Relaxed structures: amorphous SiO2/HfO2 with an oxide layer of 50% La and 50% Yb

Each slab has the added oxide between SiO2 below and HfO2 above. Learned potentials melted, quenched and relaxed it. DFT then relaxed only its middle, for up to 12 steps.

A slab (Hf24La4O108Si24Yb4), relaxed in r2SCAN:
164
Lattice="10.5 0 0 0 10.5 0 0 0 29" pbc="T T F"
O 4.816 9.271 5.199
O 5.303 1.534 5.325
O 2.946 6.941 5.422
O 7.318 10.379 5.41
O 1.127 8.597 5.513
O 5.71 4.229 5.626
Si 5.718 0.02 5.772
O 1.994 0.681 5.842
O 5.503 6.865 5.907
Si 4.252 7.87 5.915
O 0.053 6.23 5.989
O 7.854 5.862 6.125
Si 1.434 7.113 6.108
O 9.991 10.393 6.116
Si 5.011 2.874 6.207
O 3.381 3.003 6.173
O 0.699 2.908 6.282
Si 1.025 9.971 6.341
Si 8.499 0.38 6.422
O 8.59 2.023 6.4
Si 6.28 5.552 6.413
Si 2.096 2.129 6.598
Si 9.253 5.872 6.957
Si 9.8 2.844 7.13
O 5.594 0.103 7.396
O 3.852 8.416 7.381
O 9.397 4.352 7.496
O 1.685 7.072 7.727
O 5.571 2.79 7.752
O 1.512 9.627 7.871
O 8.112 10.235 7.865
O 6.005 5.307 8.014
O 2.183 1.842 8.203
O 9.069 6.907 8.22
Si 2.499 8.381 8.263
O 10.091 1.973 8.466
Si 6.66 10.375 8.578
Si 5.738 3.947 8.89
O 6.301 8.941 9.24
Si 0.983 1.882 9.318
O 6.532 0.978 9.68
Si 9.148 6.906 9.79
O 6.957 3.472 9.865
O 4.537 4.486 9.887
O 2.87 8.374 9.853
O 10.174 8.124 10.157
O 0.589 0.65 10.323
O 1.306 3.102 10.376
O 7.696 7.045 10.409
O 9.702 5.565 10.513
Si 6.475 8.082 10.594
Si 7.046 2.069 10.741
O 5.189 7.058 10.681
O 8.617 1.671 11.055
Si 4.567 5.59 11.101
O 3.02 6.18 11.426
Si 2.944 7.822 11.388
Si 9.947 0.901 11.481
Si 10.434 8.473 11.706
O 6.792 8.979 11.861
O 6.108 2.045 12.001
Si 1.167 3.266 11.989
O 1.528 8.44 12.035
O 9.636 9.875 12.025
Si 9.685 5.6 12.14
O 0.521 4.694 12.439
O 5.223 4.999 12.422
O 0.212 1.97 12.504
O 9.762 7.248 12.579
O 3.871 8.369 12.659
O 2.437 3.082 12.97
O 8.443 5.11 12.979
Yb 7.627 9.139 13.79
La 4.938 1.629 13.905
Hf 6.642 4.845 13.919
Si 4.945 8.388 13.945
O 6.178 7.329 14.037
O 5.664 9.828 14.135
O 0.47 10.172 14.135
O 3.036 0.369 14.294
O 6.955 3.036 14.428
Yb 2.1 8.839 14.426
Yb 1.451 1.647 14.462
O 1.215 6.841 14.545
La 2.467 5.048 14.565
O 8.274 0.331 14.915
O 4.828 4.803 15.176
O 0.362 4.1 15.289
O 4.04 7.987 15.253
O 7.438 5.707 15.544
La 9.7 6.168 15.657
Hf 9.959 10.117 15.8
O 0.101 1.498 16.11
O 8.649 8.49 16.079
O 2.499 3.072 16.247
O 5.247 2.133 16.279
Yb 5.542 6.489 16.267
O 1.143 8.924 16.318
La 7.496 2.01 16.427
Hf 0.522 3.191 17.146
Hf 4.313 3.651 17.135
O 3.305 5.512 17.399
O 6.577 10.242 17.488
O 10.149 4.974 17.639
O 6.023 4.873 17.721
O 3.083 0.033 17.76
O 9.947 9.99 17.904
O 9.216 2.345 18.135
O 6.069 7.744 18.125
Hf 8.046 9.015 18.117
Hf 1.571 9.062 18.218
Hf 4.801 9.517 18.154
O 3.352 8.081 18.587
O 1.21 2.148 18.819
O 8.452 7.21 18.832
O 4.036 2.793 18.868
O 0.902 7.338 18.887
Hf 2.878 6.182 19.233
Hf 6.585 5.984 19.281
Hf 9.953 0.986 19.352
Hf 2.971 1.3 19.396
Hf 9.986 5.931 19.375
O 8.36 10.207 19.767
O 1.242 10.317 19.812
O 4.615 10.389 19.828
O 8.214 4.947 19.869
O 1.297 5.019 19.851
O 4.688 5.514 19.867
O 2.979 1.071 21.461
O 6.475 1.067 21.462
O 9.98 1.066 21.467
O 2.981 6.32 21.469
O 6.477 6.317 21.471
O 9.976 6.316 21.471
O 2.974 3.794 21.663
O 6.475 3.792 21.663
O 9.98 3.789 21.662
O 2.975 9.045 21.666
O 6.478 9.039 21.661
O 9.976 9.041 21.658
Hf 1.226 10.157 21.948
Hf 4.728 10.154 21.949
Hf 8.226 10.155 21.948
Hf 1.227 4.905 21.956
Hf 4.726 4.907 21.956
Hf 8.229 4.906 21.953
Hf 2.976 2.317 23.048
Hf 6.475 2.319 23.046
Hf 9.977 2.32 23.049
Hf 2.976 7.57 23.053
Hf 6.478 7.568 23.053
Hf 9.977 7.572 23.05
O 1.234 1.024 23.421
O 4.728 1.024 23.42
O 8.22 1.027 23.418
O 1.233 6.277 23.425
O 4.727 6.274 23.43
O 8.229 6.276 23.427
O 1.225 3.464 23.481
O 4.723 3.464 23.477
O 8.228 3.466 23.474
O 1.222 8.717 23.475
O 4.728 8.714 23.474
O 8.228 8.718 23.474

A slab (Hf24La4O108Si24Yb4), relaxed in r2SCAN:
164
Lattice="10.5 0 0 0 10.5 0 0 0 29" pbc="T T F"
O 3.835 1.949 5.163
O 5.42 7.312 5.161
O 4.566 9.791 5.245
O 7.179 9.641 5.323
O 4.214 4.76 5.41
O 2.009 0.063 5.596
O 2.869 7.014 5.7
O 0.617 8.298 5.653
Si 5.799 8.831 5.728
O 9.753 10.49 5.655
Si 3.579 0.453 5.806
O 0.619 5.64 5.789
Si 4.319 6.324 5.905
O 7.817 1.751 6.012
Si 3.627 3.347 6.009
Si 8.202 0.136 6.135
O 2.006 3.444 6.186
Si 1.352 7.005 6.249
Si 0.658 9.84 6.151
O 9.778 3.491 6.297
Si 0.667 4.243 6.619
Si 8.435 2.931 6.997
O 5.976 8.555 7.321
O 3.978 0.544 7.384
O 4.425 3.103 7.404
O 7.401 4.099 7.52
O 4.625 6.351 7.508
O 8.092 10.269 7.729
O 0.725 9.852 7.76
O 1.272 7.04 7.882
Si 4.677 1.736 8.243
O 0.771 4.534 8.217
Si 5.634 7.336 8.334
O 8.822 2.155 8.364
O 6.238 1.427 8.567
O 9.297 5.971 8.626
Si 7.88 5.159 8.739
Si 7.788 0.97 8.778
Si 0.42 5.976 8.82
O 6.863 6.361 8.783
Si 1.265 9.978 9.266
O 2.675 9.234 9.5
O 3.877 2.038 9.626
O 4.847 7.784 9.646
O 1.411 1.034 9.699
O 7.837 4.357 10.165
O 0.121 9.273 10.193
O 8.086 0.581 10.309
O 1.85 3.543 10.343
Si 4.085 9.056 10.283
O 5.026 10.342 10.342
Si 2.456 2.069 10.402
O 0.859 5.991 10.372
Si 1.741 4.885 11.239
O 3.18 5.478 11.585
Si 7.945 4.03 11.731
Si 10.225 9.075 11.728
Si 8.411 1.007 11.828
O 6.47 6.861 11.757
O 8.753 2.609 11.9
O 9.067 7.936 11.866
O 3.872 8.743 11.876
O 2.725 1.654 11.961
La 4.769 0.522 12.439
Si 7.881 6.958 12.442
O 9.621 10.491 12.365
O 6.526 3.794 12.469
O 8.587 5.384 12.531
Yb 4.434 6.762 12.51
O 0.96 4.452 12.587
O 1.047 8.701 12.585
O 7.198 0.573 12.805
Si 5.804 3.953 13.938
O 4.803 2.661 13.991
O 7.657 7.521 13.973
Si 1.837 8.714 14.005
La 2.075 2.585 14.131
O 5.229 5.474 14.095
Yb 10.284 5.081 14.181
O 3.087 7.665 14.268
O 2.645 10.088 14.399
Yb 7.7 9.714 14.477
O 9.831 3.165 14.599
O 5.597 9.975 14.729
O 0.632 8.261 15.047
O 1.622 4.623 15.181
O 6.772 3.94 15.275
O 8.093 0.92 15.64
Yb 6.787 6.277 15.595
Hf 4.136 8.992 15.626
O 0.905 1.363 15.894
O 9.145 6.005 15.869
Hf 9.597 2.058 16.12
La 5.7 1.686 16.156
O 5.117 7.448 16.221
O 3.416 2.486 16.308
O 8.296 8.616 16.375
Hf 10.085 7.564 16.553
La 2.714 4.856 17.064
O 3.805 10.306 17.102
Hf 2.279 1.202 17.451
O 0.992 6.468 17.583
O 6.84 6.177 17.836
O 1.151 10.035 17.753
O 9.172 2.972 17.891
O 1.429 3.064 17.944
O 6.263 3.113 17.934
O 6.229 10.197 17.853
Hf 7.783 9.053 18.308
Hf 7.724 4.476 18.356
O 9.548 7.915 18.586
O 8.908 0 18.873
O 3.793 1.5 19.048
O 4.269 4.94 19.002
O 4.306 8.255 19.222
Hf 4.908 10.228 19.292
Hf 0.153 3.225 19.4
O 9.374 4.995 19.388
Hf 5.371 6.637 19.383
Hf 0.206 9.937 19.416
Hf 5.087 3.015 19.53
Hf 0.292 6.516 19.473
O 0.964 1.31 19.862
O 1.348 4.798 19.945
O 6.804 8.2 19.873
O 6.169 1.304 20.014
O 6.626 4.67 19.989
O 1.221 8.241 20.011
O 0.062 3.031 21.569
O 5.308 3.047 21.568
O 0.066 6.534 21.57
O 5.311 6.537 21.568
O 0.059 10.04 21.563
O 5.309 10.035 21.561
O 2.586 3.041 21.767
O 7.836 3.041 21.762
O 2.589 6.538 21.763
O 7.841 6.535 21.757
O 2.586 10.04 21.756
O 7.833 10.036 21.767
Hf 1.471 1.289 22.049
Hf 6.724 1.289 22.049
Hf 1.474 8.29 22.047
Hf 6.722 8.284 22.049
Hf 1.473 4.789 22.055
Hf 6.72 4.789 22.052
Hf 4.057 10.039 23.144
Hf 9.309 10.036 23.148
Hf 4.057 3.041 23.153
Hf 9.307 3.036 23.151
Hf 4.059 6.54 23.153
Hf 9.306 6.535 23.15
O 0.1 1.284 23.523
O 5.349 1.291 23.516
O 0.1 4.785 23.525
O 5.351 4.792 23.527
O 0.101 8.291 23.517
O 5.351 8.29 23.52
O 2.91 1.288 23.575
O 8.16 1.29 23.576
O 2.909 4.792 23.584
O 8.159 4.789 23.579
O 2.91 8.293 23.574
O 8.16 8.282 23.576

A slab (Hf24La4O108Si24Yb4), relaxed in r2SCAN:
164
Lattice="10.5 0 0 0 10.5 0 0 0 29" pbc="T T F"
O 3.696 0.195 5.081
O 1.957 2.213 5.119
O 0.95 10.071 5.168
O 6.264 9.827 5.281
Si 2.177 0.62 5.541
O 6.562 4.452 5.549
O 9.173 5.46 5.545
O 7.103 7.134 5.454
O 8.821 9.131 5.464
O 1.336 4.87 5.635
O 0.394 7.495 5.796
Si 5.102 0.3 5.937
O 3.919 3.954 5.893
Si 7.304 8.705 5.909
Si 2.313 3.588 5.985
Si 7.601 5.665 5.991
Si 10.387 9.056 5.952
O 5.554 1.892 6.057
Si 0.138 5.901 6.146
Si 5.445 3.518 6.351
O 2.238 0.575 7.149
O 4.855 10.169 7.421
O 2.057 3.175 7.532
O 6.982 8.707 7.522
O 10.259 9.547 7.494
O 7.612 5.646 7.614
O 0.058 5.784 7.76
O 5.776 3.847 7.941
Si 1.889 1.726 8.217
O 4.657 7.613 8.327
Si 5.565 8.991 8.287
O 0.335 1.472 8.613
Si 6.919 4.729 8.745
Si 10.296 10.442 8.823
O 2.154 6.863 8.861
Si 0.873 5.906 9.178
Si 3.709 6.687 9.333
O 3.824 5.019 9.368
O 2.762 2.199 9.514
O 7.857 3.67 9.519
O 8.856 0.076 9.648
O 5.761 9.592 9.757
O 1.385 4.487 9.855
O 6.367 5.756 9.904
Si 2.881 3.812 10.001
O 0.484 9.599 10.05
O 10.43 6.552 10.312
O 3.878 7.28 10.815
Si 9.571 9.741 10.912
O 4.616 1.149 11.163
La 8.184 2.305 11.242
Si 5.623 10.363 11.187
O 3.444 3.52 11.507
Si 6.748 5.752 11.479
O 8.988 8.38 11.453
O 7.04 0.471 11.605
O 8.343 5.863 11.691
Si 9.606 6.872 11.661
O 9.822 0.372 12.037
O 6.408 4.292 12.135
Si 4.568 7.719 12.222
O 4.968 9.292 12.198
Si 3.925 2.135 12.252
O 5.986 6.895 12.284
O 2.768 1.466 13.098
O 10.342 6.792 13.062
O 5.093 2.51 13.386
O 3.638 7.391 13.455
Si 10.254 0.392 13.61
Si 6.298 3.58 13.609
O 7.685 2.754 13.719
O 0.166 1.959 13.912
O 1.023 10.009 14.05
O 8.998 0.098 14.553
O 5.983 4.47 14.933
Hf 2.058 1.254 14.963
Yb 10.102 6.287 15.05
La 2.379 8.257 15.089
Yb 9.107 2.458 15.345
O 1.526 5.762 15.418
O 8.785 4.604 15.548
O 5.907 9.296 15.481
O 3.393 2.519 15.645
O 3.223 10.353 15.671
La 5.351 0.976 15.89
O 0.074 8.059 16.181
La 3.203 4.647 16.281
O 7.043 7.031 16.378
O 4.308 7.199 16.431
Si 5.725 8.037 16.397
O 0.451 1.216 16.48
O 7.78 1.302 16.488
Yb 9.453 9.972 16.519
Hf 7.14 4.974 16.576
O 6.399 3.469 17.631
O 1.907 3.369 17.95
O 5.753 8.477 18.046
O 9.265 3.141 18.058
O 8.769 5.765 18.052
O 5.845 0.748 18.207
O 8.982 8.463 18.19
O 2.374 8.554 18.179
O 2.399 5.938 18.255
O 5.751 5.87 18.288
Hf 0.453 2.102 18.434
Yb 0.532 7.332 18.371
O 9.3 0.574 18.457
Hf 7.548 1.89 18.469
Hf 3.964 7.228 18.626
Hf 7.424 7.223 18.691
O 4.013 3.524 19.642
Hf 2.24 4.474 19.704
Hf 9.221 4.559 19.728
Hf 5.702 4.452 19.777
Hf 5.644 10.011 19.771
O 0.991 0.829 19.928
O 0.445 8.799 19.934
Hf 9.096 9.681 19.861
Hf 2.325 9.79 19.861
O 0.425 3.43 20.03
O 7.476 3.399 19.954
O 4.107 8.633 20.035
O 0.365 5.952 20.082
O 7.332 8.673 20.095
O 3.938 0.594 20.238
O 7.471 0.693 20.235
O 4.028 5.978 20.248
O 7.533 5.969 20.265
O 2.251 4.81 21.869
O 5.753 4.809 21.866
O 9.248 4.808 21.868
O 2.244 10.059 21.869
O 5.748 10.06 21.869
O 9.247 10.059 21.87
O 2.252 2.087 22.069
O 5.754 2.088 22.066
O 9.251 2.087 22.068
O 2.251 7.338 22.064
O 5.75 7.337 22.061
O 9.251 7.337 22.064
Hf 4 6.226 22.349
Hf 7.501 6.225 22.349
Hf 0.5 0.975 22.355
Hf 4.003 0.977 22.354
Hf 7.501 0.975 22.355
Hf 0.501 6.226 22.351
Hf 2.252 3.561 23.456
Hf 5.754 3.564 23.454
Hf 9.251 3.561 23.456
Hf 2.25 8.813 23.454
Hf 5.749 8.81 23.453
Hf 9.249 8.812 23.454
O 0.502 4.856 23.824
O 4.003 4.858 23.823
O 7.501 4.861 23.827
O 0.498 10.107 23.828
O 3.998 10.108 23.826
O 7.499 10.108 23.83
O 0.5 2.415 23.883
O 4.005 2.417 23.88
O 7.502 2.418 23.88
O 0.5 7.666 23.876
O 4.001 7.666 23.877
O 7.498 7.667 23.873

A slab (Hf24La4O108Si24Yb4), relaxed in r2SCAN:
164
Lattice="10.5 0 0 0 10.5 0 0 0 30" pbc="T T F"
O 8.274 3.358 5.492
O 6.327 1.685 5.573
O 5.627 4.313 5.807
O 10.084 5.055 5.901
O 4.597 10.316 5.933
O 1.891 0.118 6.032
Si 6.782 3.162 6.064
O 0.167 2.249 6.206
Si 9.652 3.538 6.348
O 9.786 10.264 6.333
O 1.067 7.062 6.354
O 9.02 7.674 6.373
O 7.184 9.766 6.435
Si 5.993 0.391 6.501
O 3.303 5.57 6.648
O 3.271 8.268 6.573
Si 0.534 0.724 6.735
Si 10.114 6.482 6.711
Si 3.222 9.884 6.653
Si 8.67 9.215 6.864
Si 4.653 4.762 7.073
Si 2.508 6.942 7.065
O 6.888 3.154 7.692
O 4.352 3.371 7.909
O 9.363 3.619 7.931
O 5.704 0.952 8.025
O 5.41 5.811 8.039
O 3.261 10.345 8.205
O 9.987 6.098 8.303
O 0.81 0.624 8.365
Si 5.638 2.513 8.498
O 8.748 9.251 8.485
O 2.224 7.022 8.658
Si 9.175 4.836 8.97
O 6.569 7.898 8.983
O 7.698 5.417 9.234
Si 6.348 6.304 9.239
Si 2.168 0.381 9.255
O 2.638 1.917 9.749
Si 7.807 8.708 9.675
O 2.895 4.726 9.95
O 5.878 2.668 10.074
Si 2.467 6.332 10.117
O 9.649 4.231 10.387
O 8.834 7.796 10.609
O 1.626 10.184 10.64
O 10.255 1.608 10.734
Si 2.65 3.274 10.68
O 5.816 6.176 10.732
O 7.025 9.729 10.667
O 3.423 7.35 10.896
O 1.095 6.224 11.007
Si 10.236 3.105 11.365
Si 0.457 0.394 11.561
Si 5.466 2.848 11.616
O 1.315 3.426 11.594
O 3.865 3.003 11.732
O 9.628 9.969 11.819
La 5.24 7.817 12.004
Si 9.296 8.352 12.07
O 6.157 4.077 12.387
O 5.964 1.563 12.491
Yb 7.484 10.495 12.493
Si 0.92 6.445 12.59
O 9.299 2.96 12.703
O 0.185 7.891 12.745
O 0.933 0.893 13.001
O 8.006 8.445 13.001
O 10.369 5.48 13.335
O 2.359 6.412 13.32
O 5.804 9.78 13.625
O 4.893 5.823 13.849
Si 5.808 4.428 13.94
O 3.159 0.386 14.103
Hf 9.115 4.274 14.155
Hf 4.965 0.973 14.281
Si 1.719 1.098 14.441
Si 3.438 6.299 14.508
O 7.244 4.756 14.586
O 5.01 3.188 14.672
O 1.954 2.616 14.917
O 3.66 7.691 15.271
O 0.877 0.206 15.56
O 3.013 5.265 15.643
O 9.78 3.643 15.805
O 5.684 0.534 16.03
O 7.871 7.923 16.118
La 5.843 8.53 16.185
Yb 3.429 3.352 16.379
La 9.875 8.2 16.718
O 0.586 6.197 16.816
O 3.069 1.305 16.889
Yb 2.703 6.766 17.265
Hf 0.275 4.304 17.36
Hf 1.338 0.46 17.487
O 4.877 6.891 17.724
O 1.966 8.825 17.823
Yb 4.802 0.943 17.937
O 0.632 2.277 18.035
O 5.072 3.127 17.993
O 2.24 4.483 18.129
O 10.066 10.098 18.197
O 5.626 9.47 18.501
O 9.301 4.553 18.639
O 9.275 7.648 19.022
O 2.769 0.288 19.273
O 2.735 6.875 19.438
Hf 5.28 6.914 19.609
La 9.236 2.297 19.703
O 7.959 0.399 19.805
O 6.987 5.985 19.785
Hf 2.366 8.767 19.815
O 5.455 1.393 19.949
Hf 5.507 3.478 19.901
Hf 9.041 5.98 20.024
Hf 9.396 9.463 20.023
O 4.4 5.229 20.093
Hf 2.256 4.949 20.17
Hf 6.185 10.09 20.286
O 0.495 5.794 20.359
O 0.273 0.678 20.516
Hf 1.987 1.577 20.578
O 3.594 3.033 20.694
O 0.88 3.245 20.681
O 7.389 3.307 20.68
O 0.636 8.606 20.744
O 4.291 8.601 20.668
O 7.529 8.603 20.774
O 2.268 9.935 22.348
O 5.769 9.939 22.349
O 9.26 9.939 22.349
O 2.269 4.686 22.352
O 5.77 4.69 22.354
O 9.261 4.691 22.355
O 2.272 2.16 22.543
O 5.773 2.162 22.549
O 9.271 2.163 22.547
O 2.271 7.409 22.545
O 5.771 7.411 22.549
O 9.27 7.412 22.547
Hf 0.522 3.275 22.835
Hf 4.022 3.275 22.834
Hf 7.521 3.28 22.838
Hf 0.522 8.523 22.831
Hf 4.023 8.524 22.832
Hf 7.521 8.529 22.835
Hf 2.272 0.688 23.93
Hf 5.772 0.689 23.934
Hf 9.27 0.69 23.933
Hf 2.271 5.938 23.935
Hf 5.772 5.939 23.939
Hf 9.27 5.941 23.938
O 0.52 4.645 24.306
O 4.021 4.644 24.308
O 7.519 4.646 24.316
O 0.519 9.894 24.3
O 4.021 9.893 24.303
O 7.519 9.895 24.311
O 0.523 1.835 24.36
O 4.021 1.835 24.361
O 7.522 1.837 24.361
O 0.522 7.087 24.361
O 4.021 7.087 24.362
O 7.522 7.088 24.363

A slab (Hf24La4O108Si24Yb4), relaxed in r2SCAN:
164
Lattice="10.5 0 0 0 10.5 0 0 0 30" pbc="T T F"
O 10.432 10.447 5.413
O 2.629 0.649 5.514
O 0.204 5.222 5.511
O 7.85 9.579 5.537
O 2.8 4.302 5.631
O 0.784 2.546 5.692
O 5.471 4.987 5.743
O 8.093 5.905 5.702
O 6.049 7.687 5.896
O 9.876 7.841 5.865
O 5.212 10.276 5.91
Si 1.084 0.961 5.995
Si 1.238 4.073 6.093
Si 9.383 9.387 6.106
O 4.524 2.376 6.227
Si 6.55 6.152 6.209
Si 9.622 6.257 6.212
Si 4.257 4.004 6.326
Si 6.425 9.243 6.294
Si 4.026 0.804 6.383
O 1.032 0.646 7.583
O 1.184 4.244 7.705
O 9.28 9.691 7.712
O 6.723 6.075 7.804
O 9.85 6.064 7.831
O 3.598 0.367 7.916
O 4.113 4.438 7.884
O 6.734 9.429 7.897
Si 2.177 0.593 8.705
Si 0.467 5.274 8.725
Si 8.024 10.09 8.66
O 7.815 1.216 8.751
O 5.628 2.714 9.03
O 7.826 3.949 9.045
Si 7.352 5.505 9.168
Si 4.67 3.97 9.328
O 1.214 6.707 9.259
O 2.061 9.478 9.26
Si 7.177 2.511 9.533
O 2.006 1.858 9.633
O 5.602 5.36 9.838
O 3.602 7.164 9.837
Si 2.146 7.95 9.873
O 8.263 6.482 9.959
O 0.098 4.5 10.063
O 8.068 9.438 10.15
O 5.856 8.176 10.397
O 3.701 3.566 10.541
Si 4.981 6.843 10.558
Si 2.681 2.317 11.064
O 7.166 2.498 11.154
Si 7.046 8.865 11.301
O 1.703 8.155 11.395
Si 0.24 4.071 11.647
La 9.919 7.285 11.568
O 3.103 1.01 11.813
O 1.586 3.205 11.879
O 9.44 3.197 12.002
O 7.384 4.995 12.023
O 5.098 6.384 12.112
O 7.485 7.578 12.277
O 9.674 9.398 12.261
O 6.559 10.028 12.288
Si 7.852 3.43 12.356
O 0.312 5.359 12.594
Si 6.625 6.224 12.792
Yb 2.59 9.581 12.905
Si 9.944 9.733 13.814
O 4.394 9.922 13.828
Si 5.971 10.067 13.842
O 7.604 3.269 13.896
O 2.727 7.661 14.078
O 1.005 9.939 14.169
O 9.129 0.541 14.326
La 2.713 5.052 14.37
O 6.492 6.094 14.358
O 9.63 8.332 14.645
O 6.379 8.718 14.649
O 6.553 0.837 14.668
O 0.883 5.934 15.323
O 4.23 3.23 15.404
La 10.061 4.14 15.407
Yb 4.357 8.091 15.419
Si 7.992 0.793 15.462
O 1.643 3.215 15.615
Yb 7.897 7.709 15.721
Yb 1.186 8.016 15.65
La 6.257 4.026 15.853
O 3.89 6.061 16.022
O 8.22 2.214 16.241
O 2.884 9.376 16.191
O 8.355 5.678 16.254
O 8.01 9.98 16.431
Hf 3.113 2.76 17.019
O 1.862 7.483 17.713
O 4.521 8.028 17.705
O 2.058 1.043 17.804
O 4.572 1.07 17.813
O 4.644 4.178 17.829
O 9.926 4.208 17.822
O 7.25 7.642 17.815
O 9.728 7.908 17.757
O 9.89 0.788 17.914
O 2.162 4.367 17.9
Hf 3.38 6.062 18.021
Hf 3.387 9.899 18.029
Hf 8.795 2.49 18.259
O 7.374 4.07 18.319
Hf 8.607 5.957 18.291
Hf 8.703 9.652 18.368
O 7.455 1.155 18.809
Hf 0.731 7.769 19.335
Hf 5.892 7.896 19.325
Hf 0.841 0.872 19.41
Hf 0.86 4.267 19.436
Hf 5.788 4.421 19.541
O 4.783 6.179 19.48
Hf 5.672 0.94 19.576
O 10.121 6.05 19.6
O 4.801 9.633 19.596
O 10.15 9.547 19.729
O 2.133 9.571 19.69
O 10.08 2.548 19.779
O 2.127 6.081 19.813
O 2.067 2.567 19.931
O 7.391 6.119 19.924
O 7.372 9.389 19.854
O 5.061 2.687 20.072
O 6.146 7.871 21.389
O 1.008 4.396 21.514
O 6.218 4.525 21.532
O 0.973 7.792 21.53
O 1.002 0.697 21.564
O 3.487 7.831 21.596
O 3.504 0.713 21.741
O 6.299 0.865 21.653
O 3.565 4.369 21.655
Hf 2.664 2.576 21.883
O 8.759 4.069 21.945
Hf 2.458 6.031 21.901
Hf 7.491 9.525 21.889
Hf 2.376 9.527 21.966
Hf 7.7 5.896 22.072
O 8.735 7.921 22.116
O 8.81 0.437 22.541
Hf 7.612 2.374 23.031
Hf 4.974 7.804 23.01
Hf 10.338 4.255 23.129
Hf 5.094 4.505 23.164
Hf 10.396 7.596 23.167
Hf 5.026 0.617 23.263
Hf 0.071 0.917 23.262
O 4.25 2.581 23.333
O 1.335 2.58 23.409
O 6.323 6.333 23.446
O 1.144 6.007 23.471
O 3.831 6.121 23.5
O 6.269 9.34 23.459
O 9.204 5.947 23.59
O 0.743 9.492 23.615
O 3.72 9.464 23.572
O 9.422 2.527 23.971
O 6.782 3.86 23.951
O 6.552 1.308 24.271

A slab (Hf24La4O108Si24Yb4), relaxed in r2SCAN:
164
Lattice="10.5 0 0 0 10.5 0 0 0 29" pbc="T T F"
O 8.019 7.15 5.077
O 6.321 9.27 5.182
O 5.318 6.712 5.328
O 8.17 0.663 5.532
O 4.869 4.063 5.469
O 5.598 1.404 5.704
O 0.346 6.641 5.724
Si 6.573 7.713 5.655
O 3.066 2.214 5.882
Si 6.651 0.181 5.969
O 2.818 5.676 5.975
O 0.367 1.914 6.12
Si 4.449 5.534 6.069
Si 9.285 6.987 6.115
Si 4.62 2.615 6.202
O 8.524 3.012 6.301
Si 9.27 1.555 6.397
O 1.88 10.378 6.447
Si 1.857 1.486 6.679
Si 1.638 6.504 6.726
O 9.398 8.479 6.768
O 8.886 5.684 6.998
O 2.342 7.92 7.046
O 6.735 7.722 7.274
Si 8.494 4.187 7.414
O 6.513 10.289 7.567
O 9.37 0.597 7.72
O 4.791 5.529 7.664
Si 1.972 9.331 7.68
O 4.869 2.918 7.803
Si 9.541 9.507 8.024
O 7.057 4.287 8.114
O 1.124 5.967 8.192
O 2.27 1.735 8.267
O 9.59 3.572 8.442
Si 6.81 8.898 8.384
Si 5.484 4.293 8.459
O 0.569 9.319 8.517
O 3.149 9.835 8.672
O 8.318 9.025 9.017
O 5.643 8.959 9.487
Si 1.727 1.474 9.823
Si 1.02 5.881 9.774
Si 4.218 9.666 9.917
O 0.184 1.881 9.991
Si 10.019 3.346 9.974
O 5.311 4.412 10.054
O 0.755 4.376 10.232
O 2.456 6.344 10.342
O 10.357 6.861 10.333
O 1.822 0.096 10.672
O 2.725 2.464 10.669
O 4.542 0.538 10.796
O 3.787 8.512 10.969
O 8.876 3.517 11.05
Si 3.282 7.077 11.483
Si 3.75 1.73 11.663
Si 5.189 4.492 11.659
O 4.43 5.978 11.95
Si 9.899 7.024 11.892
O 4.698 2.998 12.177
O 8.362 6.604 12.155
O 10.281 8.438 12.498
Yb 1.348 9.772 12.525
O 6.457 4.736 12.628
O 0.15 5.686 12.627
O 2.464 7.563 12.784
Yb 8.639 4.431 12.857
O 3.131 1.068 13.048
O 0.022 0.923 13.27
O 2.116 3.852 13.518
La 6.559 7.11 13.603
Si 0.997 4.939 13.837
O 7.873 2.678 13.897
Hf 8.894 1.093 14.342
O 4.841 8.629 14.323
Yb 1.514 2.027 14.468
O 10.284 4.085 14.569
Yb 3.285 7.188 14.673
O 7.885 5.54 14.787
O 4.959 5.891 14.84
O 1.821 9.729 14.791
O 8.095 9.742 14.832
O 1.391 6.079 14.913
La 4.646 0.214 14.974
La 6.21 3.94 15.106
O 10.09 1.421 15.843
O 6.42 1.452 15.904
O 2.991 1.556 15.939
O 10.172 8.571 16.042
La 9.795 5.856 16.233
Si 8.594 9.087 16.212
Si 1.229 9.163 16.16
O 2.208 7.933 16.628
O 7.792 7.762 16.698
O 1.188 10.211 17.464
O 8.523 10.171 17.473
O 7.89 5.173 17.598
O 4.71 0.127 17.657
O 4.796 2.719 17.687
O 1.424 5.433 17.721
O 4.756 5.399 17.72
O 4.783 7.861 17.731
O 8.246 2.433 17.761
O 1.241 2.51 17.77
Hf 6.423 1.527 17.923
Hf 10.011 1.484 17.896
Hf 3.077 1.604 17.944
Hf 6.45 6.638 17.973
Hf 3.062 6.612 18.059
O 10.057 8.235 19.095
Hf 4.771 9.317 19.148
Hf 1.172 4.129 19.228
Hf 4.781 4.078 19.276
Hf 8.29 4.059 19.252
O 2.864 8.196 19.326
O 6.71 8.178 19.268
Hf 1.205 9.313 19.335
Hf 8.389 9.257 19.334
O 9.993 2.932 19.387
O 3.018 3.049 19.425
O 6.502 2.988 19.479
O 2.952 0.242 19.608
O 6.557 0.19 19.566
O 10.026 0.259 19.639
O 9.956 5.367 19.716
O 6.459 5.559 19.712
O 3.064 5.54 19.754
O 1.256 4.364 21.335
O 4.751 4.365 21.338
O 8.261 4.368 21.337
O 1.251 9.615 21.33
O 4.761 9.616 21.331
O 8.255 9.617 21.33
O 1.26 1.643 21.518
O 4.754 1.644 21.523
O 8.257 1.643 21.523
O 1.257 6.889 21.528
O 4.756 6.891 21.525
O 8.254 6.892 21.526
Hf 3.006 0.526 21.809
Hf 6.505 0.526 21.811
Hf 10.008 0.524 21.81
Hf 3.006 5.772 21.82
Hf 6.505 5.776 21.817
Hf 10.005 5.773 21.82
Hf 1.258 3.108 22.916
Hf 4.755 3.108 22.918
Hf 8.259 3.109 22.916
Hf 1.256 8.359 22.915
Hf 4.757 8.36 22.914
Hf 8.256 8.363 22.915
O 3.006 1.956 23.343
O 6.505 1.962 23.339
O 10.009 1.959 23.337
O 3.002 4.399 23.294
O 6.506 4.402 23.288
O 10.01 4.401 23.294
O 3.008 7.209 23.346
O 6.504 7.212 23.343
O 10.004 7.211 23.343
O 3.003 9.65 23.277
O 6.508 9.655 23.286
O 10.005 9.653 23.285
